Relaxed crystal structures

Co2InAlO6 (P63/mcm), relaxed in r2SCAN+U:
{"group": "P6_3/mcm", "cell": {"a": 4.786, "c": 10.577}, "sites": [["Co", "4d", "1/3", "2/3", 0], ["In", "2a", 0, 0, 0.25], ["Al", "2b", 0, 0, 0], ["O", "12k", 0.3251, 0, 0.0978]]}

Co2InAlO6 (Pna21), relaxed in r2SCAN+U:
{"group": "Pna2_1", "cell": {"a": 5.021, "b": 8.428, "c": 9.385}, "sites": [["Co", "4a", 0.6536, 0.8371, 0.003], ["Co", "4a", 0.1874, 0.341, 0.7551], ["Al", "4a", 0.8671, 0.6525, 0.7115], ["In", "4a", 0.6407, 0.4419, 0.9851], ["O", "4a", 0.3318, 0.836, 0.8993], ["O", "4a", 0.0155, 0.4866, 0.6272], ["O", "4a", 0.55, 0.6869, 0.6473], ["O", "4a", 0.4787, 0.6814, 0.1217], ["O", "4a", 0.8897, 0.2994, 0.8631], ["O", "4a", 0.3058, 0.5116, 0.8738]]}

Co2InAlO6 (C2/m), relaxed in r2SCAN+U:
{"group": "C2/m", "cell": {"a": 4.882, "b": 8.382, "c": 5.345, "beta": 107.36}, "sites": [["Co", "4g", 0, 0.1678, 0], ["Al", "2b", 0, 0.5, 0], ["In", "2c", 0, 0, 0.5], ["O", "4i", 0.2199, 0, 0.2011], ["O", "8j", 0.2338, 0.3405, 0.1967]]}

Co2InAlO6 (R3), relaxed in r2SCAN+U:
{"group": "R3", "cell": {"a": 4.973, "c": 13.33}, "sites": [["In", "3a", 0, 0, 0.36], ["Co", "3a", 0, 0, 0.1518], ["Co", "3a", 0, 0, 0.6465], ["Al", "3a", 0, 0, 0.8467], ["O", "9b", 0.3142, -0.0052, 0.24], ["O", "9b", 0.6964, -0.0377, 0.7483]]}

Co2InAlO6 (P-1), relaxed in r2SCAN+U:
{"group": "P-1", "cell": {"a": 6.342, "b": 6.269, "c": 5.977, "alpha": 90.15, "beta": 104.41, "gamma": 75.24}, "sites": [["Co", "2i", 0.1839, 0.9535, 0.798], ["Co", "2i", 0.2085, 0.4457, 0.801], ["In", "2i", 0.3106, 0.1734, 0.31], ["Al", "2i", 0.3074, 0.6703, 0.3226], ["O", "2i", 0.3274, 0.889, 0.111], ["O", "2i", 0.3167, 0.4482, 0.1115], ["O", "2i", 0.3274, 0.897, 0.5492], ["O", "2i", 0.3553, 0.4293, 0.5621], ["O", "2i", 0.9632, 0.2638, 0.2549], ["O", "2i", -0.0195, 0.7517, 0.2504]]}

Co2InAlO6 (P-1), relaxed in r2SCAN+U:
{"group": "P-1", "cell": {"a": 6.324, "b": 6.226, "c": 5.85, "alpha": 90.2, "beta": 103.05, "gamma": 76.1}, "sites": [["Co", "2i", 0.1684, 0.9595, 0.7918], ["Al", "2i", 0.1953, 0.459, 0.7984], ["In", "2i", 0.3163, 0.1743, 0.3081], ["Co", "2i", 0.3114, 0.6665, 0.3223], ["O", "2i", 0.3235, 0.8898, 0.1031], ["O", "2i", 0.3211, 0.442, 0.0992], ["O", "2i", 0.3251, 0.8991, 0.5481], ["O", "2i", 0.3558, 0.4236, 0.5766], ["O", "2i", 0.9696, 0.2698, 0.259], ["O", "2i", -0.0263, 0.7404, 0.2454]]}

Co2InAlO6 (Fdd2), relaxed in r2SCAN+U:
{"group": "Fdd2", "cell": {"a": 5.998, "b": 8.2, "c": 16.628}, "sites": [["In", "8a", 0, 0, 0.25], ["Al", "8a", 0, 0, 0.7266], ["Co", "8a", 0, 0, 0.0707], ["Co", "8a", 0, 0, 0.9012], ["O", "16b", 0.212, 0.0129, -0.0145], ["O", "16b", 0.0416, 0.2317, 0.0661], ["O", "16b", -0.0039, 0.234, 0.905]]}

CoAlO3 (C2/m), no spin, relaxed in r2SCAN+U:
{"group": "C2/m", "cell": {"a": 4.857, "b": 8.3, "c": 4.797, "beta": 109.88}, "sites": [["Co", "4g", 0, 0.169, 0], ["Al", "2b", 0, 0.5, 0], ["Al", "2c", 0, 0, 0.5], ["O", "4i", 0.2183, 0, 0.2327], ["O", "8j", 0.2492, 0.3459, 0.2256]]}

CoAlO3 (Fddd), no spin, relaxed in r2SCAN+U:
{"group": "Fddd", "origin": 2, "cell": {"a": 5.559, "b": 7.912, "c": 16.458}, "sites": [["Co", "16g", 0.125, 0.125, 0.0402], ["Al", "16g", 0.125, 0.125, 0.3827], ["O", "16e", 0.3512, 0.125, 0.125], ["O", "32h", 0.1086, 0.3631, 0.2017]]}

Co2InAlO6 (Pnma), no spin, relaxed in r2SCAN+U:
{"group": "Pnma", "cell": {"a": 8.759, "b": 8.358, "c": 10.198}, "sites": [["In", "8d", 0.761, 0.5533, 0.6645], ["Al", "4c", 0.407, 0.25, 0.0957], ["Co", "8d", 0.4134, 0.586, 0.0976], ["Al", "4c", 0.4469, 0.25, 0.6295], ["Co", "8d", 0.4458, 0.5849, 0.6102], ["O", "4c", 0.2039, 0.25, 0.164], ["O", "8d", 0.1966, 0.5809, 0.1573], ["O", "4c", 0.1165, 0.25, 0.4632], ["O", "8d", 0.1133, 0.5833, 0.4732], ["O", "4c", 0.541, 0.25, 0.7876], ["O", "8d", 0.5379, 0.5841, 0.7857], ["O", "4c", 0.4125, 0.25, 0.435], ["O", "8d", 0.4167, 0.58, 0.4285]]}

Co2InAlO6 (P212121), relaxed in r2SCAN+U:
{"group": "P2_12_12_1", "cell": {"a": 8.729, "b": 8.377, "c": 10.224}, "sites": [["In", "4a", 0.7645, 0.8852, 0.9144], ["In", "4a", 0.7618, 0.2724, 0.9136], ["Co", "4a", 0.4135, 0.2512, 0.3474], ["Co", "4a", 0.4122, 0.5834, 0.3502], ["Al", "4a", 0.4083, 0.9216, 0.3464], ["Co", "4a", 0.444, 0.2499, 0.8607], ["Al", "4a", 0.4591, 0.5829, 0.8654], ["Co", "4a", 0.4408, 0.9164, 0.8682], ["O", "4a", 0.1956, 0.258, 0.4034], ["O", "4a", 0.1988, 0.5843, 0.4159], ["O", "4a", 0.2032, 0.9131, 0.4066], ["O", "4a", 0.1127, 0.2479, 0.7258], ["O", "4a", 0.119, 0.5832, 0.7185], ["O", "4a", 0.112, 0.9148, 0.7212], ["O", "4a", 0.5352, 0.2525, 0.0356], ["O", "4a", 0.5235, 0.5824, 0.0396], ["O", "4a", 0.551, 0.9163, 0.0322], ["O", "4a", 0.4147, 0.2557, 0.6788], ["O", "4a", 0.4182, 0.5825, 0.6819], ["O", "4a", 0.4125, 0.9116, 0.681]]}

Co2InAlO6 (C2), relaxed in r2SCAN+U:
{"group": "C2", "cell": {"a": 4.852, "b": 8.41, "c": 5.35, "beta": 107.79}, "sites": [["Al", "2a", 0, 0.17, 0], ["Co", "2a", 0, 0.499, 0], ["Co", "2a", 0, 0.8311, 0], ["In", "2b", 0, -0.0046, 0.5], ["O", "4c", 0.2228, -0.0012, 0.1993], ["O", "4c", 0.2377, 0.3358, 0.1989], ["O", "4c", 0.2432, 0.66, 0.1981]]}

Co2InAlO6 (P21/c), relaxed in r2SCAN+U:
{"group": "P2_1/n", "cell": {"a": 8.379, "b": 10.233, "c": 9.144, "beta": 107.32}, "sites": [["In", "4e", 0.6392, 0.6636, 0.2636], ["In", "4e", 0.0302, 0.6657, 0.2613], ["Co", "4e", 0.2204, 0.1011, 0.9127], ["Co", "4e", 0.5571, 0.0985, 0.9167], ["Al", "4e", 0.8845, 0.0947, 0.9069], ["Al", "4e", 0.2349, 0.6156, 0.9576], ["Co", "4e", 0.5638, 0.6113, 0.9432], ["Co", "4e", 0.8973, 0.6167, 0.942], ["O", "4e", 0.1523, 0.1663, 0.6996], ["O", "4e", 0.4748, 0.1535, 0.6973], ["O", "4e", 0.8178, 0.1547, 0.7005], ["O", "4e", 0.1194, 0.4669, 0.6186], ["O", "4e", 0.4525, 0.4778, 0.6134], ["O", "4e", 0.7907, 0.4716, 0.612], ["O", "4e", 0.2529, 0.7901, 0.0228], ["O", "4e", 0.595, 0.7836, 0.0372], ["O", "4e", 0.9357, 0.7838, 0.0473], ["O", "4e", 0.2264, 0.4322, 0.9167], ["O", "4e", 0.5518, 0.4286, 0.9144], ["O", "4e", 0.8938, 0.4309, 0.9143]]}

CoAlO3 (P21/c), no spin, relaxed in r2SCAN+U:
{"group": "P2_1/n", "cell": {"a": 8.295, "b": 9.867, "c": 9.035, "beta": 109.36}, "sites": [["Al", "4e", 0.6282, 0.6659, 0.2767], ["Al", "4e", 0.074, 0.6689, 0.2426], ["Co", "4e", 0.217, 0.1037, 0.8972], ["Co", "4e", 0.5519, 0.095, 0.9116], ["Al", "4e", 0.8817, 0.0894, 0.904], ["Co", "4e", 0.2397, 0.6173, 0.9595], ["Co", "4e", 0.5666, 0.6167, 0.9522], ["Al", "4e", 0.8969, 0.6219, 0.942], ["O", "4e", 0.1501, 0.1714, 0.687], ["O", "4e", 0.4791, 0.1705, 0.6915], ["O", "4e", 0.8125, 0.1704, 0.6965], ["O", "4e", 0.1298, 0.4647, 0.6214], ["O", "4e", 0.4578, 0.4693, 0.6183], ["O", "4e", 0.7992, 0.4537, 0.6138], ["O", "4e", 0.2513, 0.7992, 0.0194], ["O", "4e", 0.6055, 0.7754, 0.073], ["O", "4e", 0.9466, 0.7757, 0.0694], ["O", "4e", 0.2163, 0.4337, 0.9142], ["O", "4e", 0.5357, 0.4284, 0.9003], ["O", "4e", 0.8863, 0.4334, 0.905]]}

Co2InAlO6 (P21/c), relaxed in r2SCAN+U:
{"group": "P2_1/c", "cell": {"a": 7.422, "b": 11.432, "c": 4.963, "beta": 90.49}, "sites": [["Co", "4e", 0.0047, 0.0618, 0.2514], ["Co", "4e", 0.0219, 0.1864, 0.7503], ["In", "4e", 0.3399, 0.5829, 0.9118], ["Al", "4e", 0.398, 0.1762, 0.0906], ["O", "4e", 0.1136, 0.6881, 0.0742], ["O", "4e", 0.1232, 0.5692, 0.5992], ["O", "4e", 0.1389, 0.0528, 0.5781], ["O", "4e", 0.1554, 0.1833, 0.0877], ["O", "4e", 0.4786, 0.201, 0.7685], ["O", "4e", 0.4872, 0.058, 0.2566]]}

Co2InAlO6 (R3), no spin, relaxed in r2SCAN+U:
{"group": "R3", "cell": {"a": 4.848, "c": 15.369}, "sites": [["In", "3a", 0, 0, 0], ["Al", "3a", 0, 0, 0.1801], ["Co", "3a", 0, 0, 0.824], ["Co", "3a", 0, 0, 0.4989], ["O", "9b", 0.013, 0.3552, 0.7678], ["O", "9b", 0.9878, 0.6495, 0.2322]]}
